Relaxed structures from a DFT study of a Si dangling bond (backed by three Si, a centre of the Pb family) near the interface of HfO2/SiO2 on Si(110)

They can include metastable forms and reference structures, such as a clean host or a free molecule. Learned potentials proposed many of the starting structures, and made any amorphous part.

A periodic cell (H3Hf34O130Si122, charge -1), relaxed in r2SCAN:
289
Lattice="10.8885 0 0 0 11.549 0 -0.6497 0.8591 35.8661" pbc="T T T"
Si 2.408 5.848 0.163
Si 2.55 9.859 0.244
Si 6.762 3.953 0.333
Si 8.026 5.99 0.264
Si 1.185 7.904 0.312
Si 6.717 7.966 0.251
Si 7.913 10.027 0.329
Si 1.234 0.222 0.549
Si 6.503 0.367 0.511
Si 8.106 2.042 0.506
Si 2.593 2.129 0.457
Si 1.113 3.935 0.524
Si 3.932 5.956 2.074
Si 5.312 7.901 2.176
Si 3.892 9.794 2.217
Si 5.361 4.062 2.262
Si 9.34 5.971 2.261
Si 10.73 7.907 2.277
Si 9.334 9.844 2.261
Si 5.188 0.2 2.39
Si 10.77 0.164 2.441
Si 9.439 2.092 2.407
Si 3.937 2.174 2.365
Si 10.701 4.048 2.433
Si 2.597 5.979 4.11
Si 6.646 0.179 4.237
Si 6.665 4.066 4.22
Si 8.017 5.989 4.203
Si 1.194 7.884 4.206
Si 6.622 7.885 4.157
Si 2.574 9.787 4.195
Si 8.001 9.8 4.206
Si 1.251 0.179 4.298
Si 7.992 2.113 4.254
Si 2.55 2.152 4.261
Si 1.21 4.082 4.299
Si 5.287 0.192 6.147
Si 5.294 4.058 6.134
Si 3.92 5.973 6.094
Si 9.363 5.983 6.141
Si 5.289 7.884 6.098
Si 3.941 9.806 6.127
Si 9.367 9.803 6.142
Si 10.73 0.188 6.16
Si 3.94 2.131 6.154
Si 9.374 2.125 6.177
Si 10.731 4.064 6.219
Si 10.749 7.886 6.152
Si 6.618 7.881 8.034
Si 1.235 11.738 8.033
Si 6.643 0.197 8.067
Si 2.583 2.129 8.078
Si 8.009 2.128 8.107
Si 1.215 4.046 8.145
Si 6.646 4.051 8.064
Si 2.587 5.959 8.072
Si 8.002 5.979 8.055
Si 1.233 7.896 8.072
Si 2.592 9.814 8.069
Si 7.985 9.801 8.066
Si 9.404 5.99 9.938
Si 10.702 11.726 9.871
Si 3.911 2.136 10.027
Si 9.414 2.125 10.017
Si 5.329 4.029 10.019
Si 3.924 5.927 10.04
Si -0.131 7.901 9.983
Si 5.263 7.877 9.966
Si 3.917 9.815 10.039
Si 9.362 9.806 9.98
Si 5.275 11.745 9.98
Si -0.152 4.077 10.081
Si 2.374 2.182 11.847
Si 6.89 4.047 11.815
Si 6.737 7.84 11.784
Si 1.137 11.739 11.751
Si 8.174 5.995 11.906
Si 1.216 7.855 11.92
Si 8.032 9.813 11.939
Si 6.682 11.766 11.851
Si 8.115 2.06 11.985
Si 2.541 5.938 11.993
Si 2.505 9.828 11.965
Si 1.019 4.07 12.153
Si 5.4 4.094 13.539
Si 5.154 0.423 13.597
Si 3.846 2.338 13.595
Si 5.398 7.998 13.671
Si 4.096 9.908 13.723
Si -0.131 11.708 13.692
Si 4.083 5.997 13.799
Si -0.165 7.671 13.799
Si 9.507 9.666 13.823
Si 9.251 1.927 14.111
Si 10.382 4.094 14.142
Si 9.051 6.026 14.073
O 1.242 11.836 14.669
H 5.876 0.671 14.848
O 6.333 8.369 14.973
O 3.291 2.768 15.132
O 5.639 3.936 15.216
O 0.807 7.775 15.184
O 3.513 5.47 15.297
O 8.751 9.403 15.282
O 8.251 1.475 15.394
O 3.829 9.704 15.353
O 0.267 4.244 15.648
Si 4.109 4.022 15.837
Si 7.279 9.247 15.926
O 6.826 10.796 16.157
Si 1.245 11.518 16.238
O 0.416 10.138 16.4
Si 7.615 0.598 16.615
Si 0.906 8.6 16.551
Si 3.429 9.891 16.881
O 2.683 11.333 16.947
O 0.499 1.138 17.01
Si -0.108 4.511 17.178
O 2.405 8.657 17.181
O 7.212 8.494 17.35
O 4.047 3.918 17.436
O 9.435 5.402 17.38
O 6.537 1.44 17.522
O 8.786 11.671 17.648
O -0.058 8.011 17.688
O 10.432 3.179 18.033
O 1.091 5.246 18.005
O 4.522 9.899 18.084
Si 0.478 1.93 18.388
Si 8.655 5.759 18.718
O 7.061 5.877 18.655
O 1.94 2.31 19.006
Si 6.518 1.81 19.102
O 8.98 7.335 19.188
Hf 6.86 7.938 19.16
Si 10.483 8.006 19.237
Hf 3.644 3.719 19.337
O 7.321 3.166 19.357
Hf 9.125 11.143 19.488
O -0.108 1.023 19.642
Si 1.258 5.551 19.607
Si 4.22 9.473 19.637
O 5.007 2.065 19.748
O 4.775 7.899 19.662
O 2.846 5.592 19.861
O 7.713 9.627 19.882
O 7.257 0.616 19.97
O 0.586 6.986 20.002
O 10.381 9.448 19.973
O 9.004 4.992 20.107
O 2.723 9.787 20.114
O 0.59 4.371 20.487
O 5.024 4.772 20.501
Hf 7.002 4.556 20.729
O 5.215 10.127 20.733
O 6.696 6.717 21.02
Hf 1.611 1.474 21.059
O 2.994 2.963 21.14
Hf 4.485 6.631 21.397
O 9.033 11.299 21.535
Hf 6.906 10.759 21.585
O 3.177 12.031 21.768
Hf 10.102 4.662 21.924
Hf 4.593 2.105 21.961
O 3.088 7.963 22.016
O 0.724 11.205 21.986
O 6.391 3.061 22.064
O 9.544 7.446 22.097
Hf 2.487 9.999 22.121
Hf 9.989 9.433 22.222
O 8.078 5.022 22.544
O 7.79 9.213 22.596
O 5.659 12.009 22.619
O 9.447 2.87 22.677
O 1.015 2.166 22.823
O 3.399 5.575 22.797
Hf 7.729 7.128 22.808
O 0.945 8.786 22.937
O 0.52 5.553 23
O 5.6 7.404 23.104
Hf 10.139 0.878 23.217
Hf 1.784 6.987 23.446
O 3.758 2.885 23.721
Hf 7.585 2.915 23.743
O 3.784 10.027 23.744
O 8.239 0.979 23.899
O 9.793 10.49 23.889
O 5.978 4.688 24.444
Hf 4.011 4.823 24.523
Hf 4.87 8.497 24.609
O 6.283 10.132 24.626
Hf 4.971 11.683 24.564
Hf 1.905 2.292 24.732
O 6.052 1.881 24.79
O 8.331 6.742 24.756
O 3.322 7.133 24.837
O 0.187 1.143 25.004
O 3.127 0.767 25.252
O 2.074 4.274 25.263
O 0.677 6.815 25.363
Hf 8.277 10.551 25.392
O 7.96 3.526 25.644
Hf 7.148 5.455 26.007
O 5.862 7.09 25.996
O 9.719 9.233 26.005
Hf 9.792 7.352 26.12
O 8.869 12.035 26.486
O 3.888 5.415 26.64
O 4.502 9.242 26.596
O 5.268 11.813 26.631
Hf 6.449 2.349 26.732
Hf 1.746 5.676 26.79
O 1.596 2.05 26.88
Hf -0.109 12.069 27.041
O 7.37 9.831 27.059
O 4.399 2.57 27.172
O 8.574 6.146 27.331
Hf 3.255 0.797 27.403
O 6.229 4.281 27.398
O 1.738 10.84 27.37
Hf 4.454 7.342 27.45
O 0.138 4.67 27.558
O 2.44 7.547 27.602
Hf 5.729 10.206 27.909
O -0.134 7.422 27.988
Hf 1.117 9.043 28.256
Hf 4.393 4.181 28.409
O 6.806 1.658 28.519
O -0.433 1.756 28.481
O 2.454 4.559 28.467
O -0.508 10.453 28.462
Hf 1.035 3.044 28.694
O 5.356 8.502 28.932
Hf 9.77 5.677 28.971
O 4.895 6.06 29.02
O 4.296 11.44 29.01
O 2.632 1.836 29.257
O 8.026 11.297 29.636
O 8.252 4.625 29.724
Si 9.49 10.633 29.814
Si 7.304 1.164 29.961
O 0.192 4.342 30.123
O 1.731 8.973 30.068
O 4.687 3.294 30.299
O 9.175 9.161 30.3
Hf 4.103 1.142 30.586
O 8.343 2.192 30.623
O 9.746 6.741 30.645
Hf 5.352 7.213 30.628
O 6.03 0.913 30.916
O -0.491 11.464 30.857
O 7.219 7.517 31.043
Si 8.172 3.743 31.068
Si 8.779 7.896 31.198
O 3.988 8.4 31.363
Si 2.392 8.48 31.481
O 0.422 2.3 31.609
Si 0.054 3.888 31.692
Si 5.188 4.04 31.704
O 4.819 5.587 31.701
O 6.787 3.899 31.876
O 1.802 7.022 31.874
Si -0.231 0.885 32.107
O 9.393 4.078 32.105
O 3.284 11.757 32.103
O 1.112 4.644 32.649
O 9.002 8.349 32.736
O 1.984 9.491 32.662
O 4.42 3.083 32.794
O 9.277 1.109 32.912
Si 2.273 11.012 33.126
O 0.852 11.771 33.087
Si 1.293 6.188 33.154
O -0.179 6.623 33.627
Si 9.588 7.681 34.066
Si 4.357 3.044 34.429
O 2.278 6.408 34.444
Si 8.968 1.15 34.492
O 2.75 10.94 34.684
O 8.144 2.49 34.903
O 2.813 3.055 34.905
O 5.121 4.397 34.922
O 8.427 6.884 34.857
H 5.164 8.798 34.925
O 8.194 11.325 34.888
O 5.043 1.677 34.98
O -0.618 8.831 34.98
O -0.496 1.264 35.207
H -0.479 4.621 35.247

A periodic cell (H3Hf34O130Si122, net moment 1 μB), relaxed in r2SCAN:
289
Lattice="10.8885 0 0 0 11.549 0 -0.6497 0.8591 35.8661" pbc="T T T"
Si 2.401 5.849 0.158
Si 6.71 7.969 0.246
Si 2.544 9.862 0.24
Si 6.758 3.956 0.329
Si 8.02 5.994 0.257
Si 1.181 7.907 0.308
Si 7.905 10.03 0.327
Si 1.229 0.224 0.546
Si 6.497 0.37 0.511
Si 8.1 2.045 0.502
Si 2.585 2.132 0.454
Si 1.105 3.938 0.522
Si 3.926 5.96 2.07
Si 5.305 7.905 2.171
Si 3.887 9.799 2.214
Si 5.356 4.066 2.259
Si 9.335 5.975 2.256
Si 10.724 7.911 2.273
Si 9.328 9.848 2.259
Si 5.182 0.203 2.391
Si 10.763 0.167 2.438
Si 9.434 2.096 2.405
Si 3.932 2.178 2.361
Si 10.694 4.052 2.432
Si 2.592 5.984 4.105
Si 6.64 0.184 4.235
Si 7.986 2.117 4.25
Si 6.66 4.07 4.216
Si 8.01 5.994 4.197
Si 1.19 7.89 4.201
Si 6.617 7.89 4.151
Si 2.568 9.793 4.191
Si 7.994 9.805 4.203
Si 1.246 0.185 4.293
Si 2.544 2.157 4.256
Si 1.207 4.087 4.295
Si 5.28 0.199 6.145
Si 3.934 2.137 6.149
Si 5.287 4.063 6.128
Si 3.913 5.978 6.089
Si 9.361 5.989 6.129
Si 5.28 7.891 6.089
Si 10.744 7.894 6.146
Si 3.935 9.813 6.122
Si 9.361 9.81 6.138
Si 10.724 0.193 6.154
Si 9.369 2.13 6.171
Si 10.725 4.069 6.212
Si 1.228 0.195 8.027
Si 7.992 5.987 8.036
Si 6.611 7.891 8.022
Si 6.636 0.206 8.064
Si 2.576 2.133 8.071
Si 8.004 2.133 8.102
Si 1.209 4.053 8.139
Si 6.64 4.055 8.057
Si 2.581 5.965 8.066
Si 1.229 7.904 8.063
Si 2.587 9.823 8.066
Si 7.978 9.81 8.061
Si 9.41 6.002 9.908
Si 5.252 7.886 9.95
Si 10.7 11.73 9.868
Si 3.9 2.139 10.021
Si 9.406 2.125 10.015
Si 5.316 4.031 10.007
Si 3.918 5.933 10.034
Si -0.137 7.921 9.975
Si 3.919 9.831 10.032
Si 9.351 9.819 9.978
Si 5.278 11.756 9.983
Si -0.164 4.078 10.074
Si 2.368 2.174 11.844
Si 6.857 4.021 11.816
Si 8.093 5.997 11.819
Si 6.704 7.878 11.781
Si 1.127 11.736 11.752
Si 1.256 7.881 11.878
Si 8.036 9.823 11.949
Si 6.672 11.773 11.868
Si 8.115 2.058 11.987
Si 2.546 5.946 11.994
Si 2.537 9.854 11.976
Si 1.025 4.078 12.133
Si 5.371 4.098 13.538
Si 5.154 0.448 13.622
Si 3.823 2.346 13.599
Si 5.39 8.002 13.682
Si -0.121 11.711 13.706
Si 4.069 6.008 13.808
Si 9.339 5.991 13.771
Si -0.059 7.788 13.794
Si 9.498 9.688 13.85
Si 4.113 9.927 13.762
Si 9.226 1.891 14.122
Si 10.445 3.982 14.172
O 1.249 11.85 14.675
H 5.86 0.741 14.873
O 6.388 8.307 14.952
O 3.272 2.783 15.128
O 5.624 3.947 15.209
O 0.858 7.808 15.194
O 3.5 5.478 15.299
O 8.771 9.342 15.299
O 8.241 1.467 15.404
O 3.877 9.707 15.391
O 0.271 4.221 15.668
Si 4.096 4.03 15.848
Si 7.284 9.219 15.934
O 6.836 10.777 16.1
Si 1.256 11.537 16.25
O 0.433 10.153 16.402
Si 7.606 0.57 16.625
Si 0.933 8.623 16.581
Si 3.454 9.918 16.915
O 2.701 11.358 16.942
O 0.498 1.157 17.006
Si -0.126 4.504 17.2
O 2.426 8.685 17.208
O 9.406 5.391 17.344
O 4.037 3.918 17.438
O 7.192 8.487 17.356
O 6.524 1.402 17.526
O 8.78 11.635 17.638
O -0.044 8.012 17.686
O 10.412 3.172 18.044
O 1.065 5.256 18.006
O 4.54 9.934 18.116
Si 0.472 1.929 18.402
O 7.052 5.879 18.638
Si 8.643 5.755 18.702
O 1.932 2.312 19.009
Si 6.51 1.795 19.108
O 8.984 7.329 19.164
Hf 6.852 7.932 19.185
Si 10.483 8 19.24
O 7.308 3.159 19.337
Hf 3.648 3.714 19.353
Hf 9.118 11.13 19.497
O -0.113 1.009 19.639
Si 1.254 5.546 19.612
O 5.001 2.053 19.75
O 4.772 7.903 19.663
Si 4.229 9.481 19.665
O 2.841 5.582 19.85
O 7.712 9.618 19.89
O 7.255 0.606 19.974
O 0.588 6.985 20.003
O 10.38 9.443 19.969
O 9.002 4.983 20.083
O 2.73 9.8 20.125
O 0.584 4.364 20.483
O 5.025 4.775 20.5
Hf 7.001 4.547 20.721
O 5.226 10.113 20.767
O 6.704 6.716 21.011
Hf 1.612 1.464 21.07
O 2.995 2.958 21.142
Hf 4.488 6.634 21.415
O 9.036 11.291 21.536
Hf 6.914 10.761 21.616
O 3.179 12.03 21.785
Hf 10.098 4.661 21.924
Hf 4.591 2.105 21.981
O 3.088 7.962 22.016
O 0.725 11.199 21.988
O 6.394 3.056 22.055
O 9.547 7.44 22.086
Hf 2.49 9.996 22.138
Hf 9.996 9.429 22.231
O 8.076 5.021 22.529
O 7.801 9.207 22.606
O 5.658 12.01 22.627
O 9.449 2.872 22.68
O 1.017 2.163 22.825
O 3.401 5.572 22.796
Hf 7.736 7.121 22.812
O 0.947 8.78 22.945
O 0.521 5.546 22.997
O 5.606 7.401 23.1
Hf 10.141 0.878 23.226
Hf 1.784 6.978 23.453
O 3.758 2.887 23.726
Hf 7.582 2.911 23.744
O 3.784 10.02 23.756
O 8.233 0.973 23.884
O 9.799 10.491 23.893
O 5.982 4.684 24.441
Hf 4.016 4.83 24.533
Hf 4.88 8.492 24.618
O 6.288 10.127 24.62
Hf 4.97 11.679 24.576
Hf 1.906 2.294 24.741
O 6.051 1.877 24.791
O 8.34 6.728 24.751
O 3.333 7.123 24.834
O 0.185 1.149 25.008
O 3.128 0.767 25.255
O 2.079 4.277 25.268
O 0.686 6.811 25.361
Hf 8.278 10.54 25.399
O 7.963 3.52 25.643
Hf 7.154 5.447 26.01
O 5.867 7.084 25.995
O 9.717 9.22 26.001
Hf 9.799 7.34 26.12
O 8.87 12.031 26.481
O 3.892 5.414 26.646
O 4.512 9.238 26.598
O 5.271 11.808 26.635
Hf 6.45 2.343 26.736
Hf 1.748 5.677 26.802
O 1.597 2.048 26.883
Hf -0.109 12.068 27.046
O 7.372 9.826 27.062
O 4.4 2.566 27.174
O 8.578 6.141 27.331
Hf 3.255 0.794 27.408
O 6.232 4.276 27.399
O 1.738 10.838 27.373
Hf 4.462 7.338 27.457
O 0.14 4.666 27.562
O 2.449 7.547 27.605
Hf 5.734 10.204 27.919
O -0.122 7.412 27.985
Hf 1.12 9.041 28.259
Hf 4.396 4.177 28.413
O 6.803 1.653 28.523
O -0.433 1.752 28.485
O 2.457 4.556 28.472
O -0.509 10.448 28.46
Hf 1.036 3.042 28.698
O 5.361 8.499 28.938
Hf 9.771 5.671 28.976
O 4.901 6.055 29.025
O 4.296 11.435 29.013
O 2.634 1.833 29.259
O 8.023 11.292 29.636
O 8.252 4.622 29.727
Si 9.487 10.627 29.811
Si 7.303 1.16 29.965
O 0.192 4.337 30.128
O 1.73 8.973 30.072
O 4.687 3.29 30.302
O 9.169 9.155 30.294
Hf 4.104 1.137 30.589
O 8.342 2.188 30.626
O 9.75 6.738 30.647
Hf 5.354 7.209 30.634
O 6.029 0.909 30.921
O -0.495 11.458 30.856
Si 8.171 3.739 31.071
O 7.221 7.508 31.051
Si 8.78 7.891 31.196
O 3.989 8.397 31.366
Si 2.393 8.477 31.483
O 0.421 2.295 31.615
Si 0.052 3.882 31.696
Si 5.188 4.037 31.705
O 4.817 5.583 31.707
O 6.786 3.895 31.881
O 1.802 7.02 31.877
Si -0.235 0.879 32.105
O 9.391 4.073 32.11
O 3.279 11.757 32.107
O 1.107 4.64 32.656
O 9.005 8.351 32.733
O 1.988 9.485 32.669
O 4.418 3.082 32.796
O 9.273 1.105 32.912
Si 2.268 11.01 33.125
O 0.843 11.762 33.092
Si 1.292 6.185 33.154
O -0.176 6.625 33.638
Si 9.587 7.684 34.063
Si 4.35 3.046 34.427
O 2.277 6.405 34.447
Si 8.963 1.151 34.488
O 2.746 10.942 34.686
O 8.137 2.49 34.903
O 2.805 3.059 34.907
O 5.112 4.399 34.927
O 8.425 6.888 34.858
H 5.152 8.804 34.925
O 8.189 11.326 34.892
O 5.032 1.68 34.987
O -0.627 8.835 34.984
O -0.505 1.269 35.211
H -0.493 4.622 35.252

A periodic cell (H3Hf34O130Si122, charge +1), relaxed in r2SCAN:
289
Lattice="10.8885 0 0 0 11.549 0 -0.6497 0.8591 35.8661" pbc="T T T"
Si 2.395 5.851 0.15
Si 8.013 6.001 0.244
Si 6.703 7.976 0.238
Si 2.539 9.867 0.234
Si 6.755 3.962 0.323
Si 1.178 7.911 0.302
Si 7.897 10.035 0.323
Si 2.578 2.137 0.45
Si 1.225 0.229 0.543
Si 6.493 0.376 0.512
Si 8.095 2.05 0.499
Si 1.099 3.942 0.517
Si 3.921 5.967 2.064
Si 9.331 5.983 2.246
Si 5.299 7.913 2.163
Si 3.882 9.806 2.21
Si 5.352 4.074 2.256
Si 10.72 7.918 2.267
Si 9.325 9.854 2.254
Si 5.176 0.211 2.391
Si 10.758 0.173 2.435
Si 9.431 2.103 2.401
Si 3.929 2.186 2.357
Si 10.689 4.059 2.426
Si 2.587 5.993 4.098
Si 6.612 7.899 4.141
Si 6.637 0.192 4.232
Si 7.982 2.125 4.245
Si 2.54 2.165 4.249
Si 6.658 4.078 4.211
Si 8.004 6.003 4.184
Si 1.185 7.899 4.194
Si 2.562 9.802 4.185
Si 7.989 9.814 4.197
Si 1.243 0.194 4.287
Si 1.204 4.096 4.286
Si 5.277 0.209 6.141
Si 10.723 0.201 6.148
Si 3.931 2.146 6.14
Si 5.283 4.071 6.122
Si 3.91 5.987 6.081
Si 9.361 5.998 6.111
Si 5.273 7.901 6.075
Si 10.738 7.905 6.137
Si 3.931 9.824 6.115
Si 9.355 9.823 6.131
Si 9.368 2.138 6.166
Si 10.722 4.076 6.201
Si 1.229 0.202 8.021
Si 7.979 6 8.008
Si 1.23 7.915 8.049
Si 6.604 7.907 8.004
Si 6.628 0.223 8.065
Si 2.575 2.139 8.062
Si 8.001 2.144 8.096
Si 1.211 4.061 8.123
Si 6.634 4.063 8.052
Si 2.58 5.975 8.06
Si 2.591 9.831 8.063
Si 7.972 9.823 8.055
Si 9.419 6.016 9.856
Si 5.262 7.891 9.938
Si 10.701 11.737 9.861
Si 9.403 2.128 10.012
Si 3.881 2.157 10.023
Si 5.31 4.038 10.004
Si -0.171 4.083 10.05
Si 3.919 5.945 10.026
Si -0.139 7.939 9.96
Si 3.927 9.841 10.03
Si 9.344 9.834 9.971
Si 5.275 11.768 9.991
Si 6.844 4.008 11.821
Si 8.077 5.983 11.766
Si 1.282 7.918 11.841
Si 6.708 7.898 11.777
Si 1.118 11.752 11.751
Si 2.344 2.196 11.851
Si 6.663 11.782 11.886
Si 8.116 2.059 11.985
Si 2.56 5.977 11.996
Si 8.045 9.828 11.951
Si 2.561 9.888 11.984
Si 0.997 4.149 12.122
Si 5.363 4.115 13.545
Si 9.595 5.921 13.491
Si 5.144 0.474 13.638
Si 3.8 2.376 13.599
Si 5.403 8.006 13.683
Si -0.111 11.695 13.716
Si 4.069 6.026 13.818
Si 0.004 7.818 13.792
Si 4.131 9.941 13.787
Si 9.491 9.68 13.865
Si 9.201 1.848 14.127
Si 10.447 3.913 14.232
O 1.251 11.862 14.676
H 5.818 0.817 14.897
O 6.43 8.276 14.932
O 3.253 2.81 15.123
O 5.614 3.956 15.21
O 0.881 7.794 15.198
O 3.498 5.496 15.302
O 8.789 9.308 15.31
O 8.227 1.457 15.407
O 3.914 9.684 15.408
O 0.266 4.206 15.692
Si 4.087 4.045 15.863
Si 7.29 9.204 15.941
O 6.842 10.767 16.047
Si 1.265 11.535 16.254
O 0.451 10.141 16.375
Si 7.597 0.547 16.634
Si 0.948 8.616 16.594
Si 3.471 9.915 16.93
O 2.717 11.355 16.923
O 0.499 1.145 17.01
Si -0.138 4.493 17.233
O 2.44 8.683 17.212
O 9.392 5.378 17.334
O 4.028 3.921 17.443
O 7.177 8.49 17.36
O 6.514 1.375 17.529
O 8.775 11.601 17.627
O -0.039 8.008 17.685
O 1.054 5.255 18.013
O 10.401 3.152 18.051
O 4.549 9.941 18.131
Si 0.47 1.915 18.414
O 7.043 5.883 18.623
Si 8.631 5.752 18.699
O 1.929 2.303 19.011
Si 6.502 1.784 19.115
O 8.984 7.325 19.151
Hf 6.843 7.927 19.204
Si 10.481 7.995 19.244
O 7.296 3.154 19.324
Hf 3.65 3.708 19.372
Hf 9.11 11.117 19.507
O -0.117 0.991 19.64
Si 1.253 5.542 19.624
O 4.769 7.902 19.667
Si 4.233 9.481 19.683
O 4.995 2.043 19.751
O 2.839 5.574 19.85
O 7.712 9.609 19.894
O 7.253 0.599 19.976
O 0.59 6.984 20.002
O 10.38 9.44 19.964
O 8.995 4.976 20.073
O 2.734 9.806 20.132
O 0.577 4.359 20.482
O 5.025 4.773 20.503
Hf 6.999 4.536 20.723
O 5.236 10.105 20.783
O 6.709 6.712 21.006
Hf 1.612 1.451 21.083
O 2.993 2.952 21.146
Hf 4.489 6.633 21.432
O 9.037 11.283 21.537
Hf 6.918 10.76 21.64
O 3.179 12.025 21.799
Hf 10.095 4.659 21.929
Hf 4.588 2.102 22.002
O 3.088 7.959 22.016
O 0.724 11.192 21.993
O 6.395 3.048 22.052
O 9.549 7.432 22.08
Hf 10 9.424 22.239
Hf 2.491 9.99 22.152
O 8.074 5.017 22.524
O 7.807 9.199 22.609
O 5.655 12.007 22.635
O 9.45 2.871 22.686
O 1.018 2.156 22.83
O 3.403 5.566 22.8
Hf 7.741 7.115 22.816
O 0.522 5.538 22.997
O 0.949 8.773 22.952
O 5.611 7.396 23.099
Hf 10.141 0.875 23.238
Hf 1.784 6.97 23.462
O 3.758 2.887 23.732
Hf 7.58 2.905 23.75
O 3.785 10.012 23.765
O 8.228 0.966 23.877
O 9.799 10.485 23.896
O 5.985 4.678 24.442
Hf 4.019 4.833 24.545
Hf 4.887 8.486 24.628
O 6.294 10.121 24.618
Hf 4.971 11.672 24.588
O 6.05 1.873 24.793
Hf 1.907 2.293 24.751
O 8.346 6.724 24.75
O 3.34 7.114 24.833
O 0.185 1.148 25.014
O 3.13 0.764 25.26
O 2.081 4.276 25.275
O 0.691 6.807 25.361
Hf 8.281 10.53 25.411
O 7.965 3.514 25.644
Hf 7.158 5.441 26.015
O 5.87 7.077 25.997
O 9.724 9.215 26.007
Hf 9.804 7.335 26.124
O 8.87 12.027 26.483
O 4.521 9.234 26.603
O 5.278 11.803 26.642
Hf 6.45 2.338 26.74
O 3.894 5.413 26.653
Hf 1.749 5.675 26.814
O 1.597 2.043 26.887
O 7.375 9.814 27.067
Hf -0.108 12.063 27.053
O 4.401 2.563 27.175
O 8.581 6.137 27.333
Hf 3.256 0.79 27.414
O 6.233 4.272 27.4
O 1.74 10.835 27.377
Hf 4.468 7.334 27.466
O 0.141 4.658 27.567
O 2.456 7.547 27.609
Hf 5.74 10.199 27.929
O -0.111 7.4 27.984
Hf 1.123 9.038 28.262
Hf 4.398 4.172 28.416
O -0.43 1.746 28.493
O 6.8 1.658 28.531
O 2.458 4.553 28.479
O -0.508 10.444 28.463
Hf 1.037 3.038 28.702
O 5.365 8.495 28.946
Hf 9.773 5.665 28.979
O 4.906 6.05 29.032
O 4.299 11.431 29.018
O 2.638 1.829 29.261
O 8.02 11.292 29.633
O 8.253 4.619 29.732
Si 9.481 10.621 29.81
Si 7.302 1.159 29.97
O 0.193 4.332 30.133
O 1.731 8.973 30.077
O 4.689 3.285 30.306
O 9.153 9.147 30.28
Hf 4.106 1.134 30.59
O 8.343 2.185 30.632
O 9.754 6.735 30.649
Hf 5.355 7.204 30.641
O 6.03 0.905 30.928
O -0.502 11.444 30.864
Si 8.17 3.736 31.075
O 7.222 7.495 31.068
Si 8.779 7.887 31.193
O 3.989 8.392 31.373
Si 2.394 8.476 31.486
O 0.42 2.289 31.62
Si 0.05 3.877 31.7
Si 5.189 4.035 31.706
O 4.813 5.58 31.714
O 6.786 3.892 31.887
O 1.797 7.019 31.88
Si -0.238 0.873 32.106
O 9.391 4.07 32.116
O 3.275 11.759 32.111
O 1.103 4.637 32.663
O 9.019 8.358 32.726
O 1.988 9.482 32.676
O 4.417 3.081 32.799
O 9.27 1.104 32.913
Si 2.265 11.009 33.124
O 0.837 11.757 33.1
Si 1.291 6.182 33.153
O -0.171 6.626 33.657
Si 9.588 7.689 34.057
Si 4.343 3.05 34.425
O 2.279 6.401 34.45
Si 8.957 1.155 34.485
O 2.744 10.945 34.689
O 8.129 2.493 34.902
O 2.799 3.063 34.908
O 5.102 4.402 34.933
O 8.418 6.897 34.85
H 5.142 8.813 34.921
O 8.184 11.331 34.895
O 5.022 1.684 34.996
O 10.252 8.84 34.99
O -0.515 1.278 35.218
H -0.507 4.621 35.255
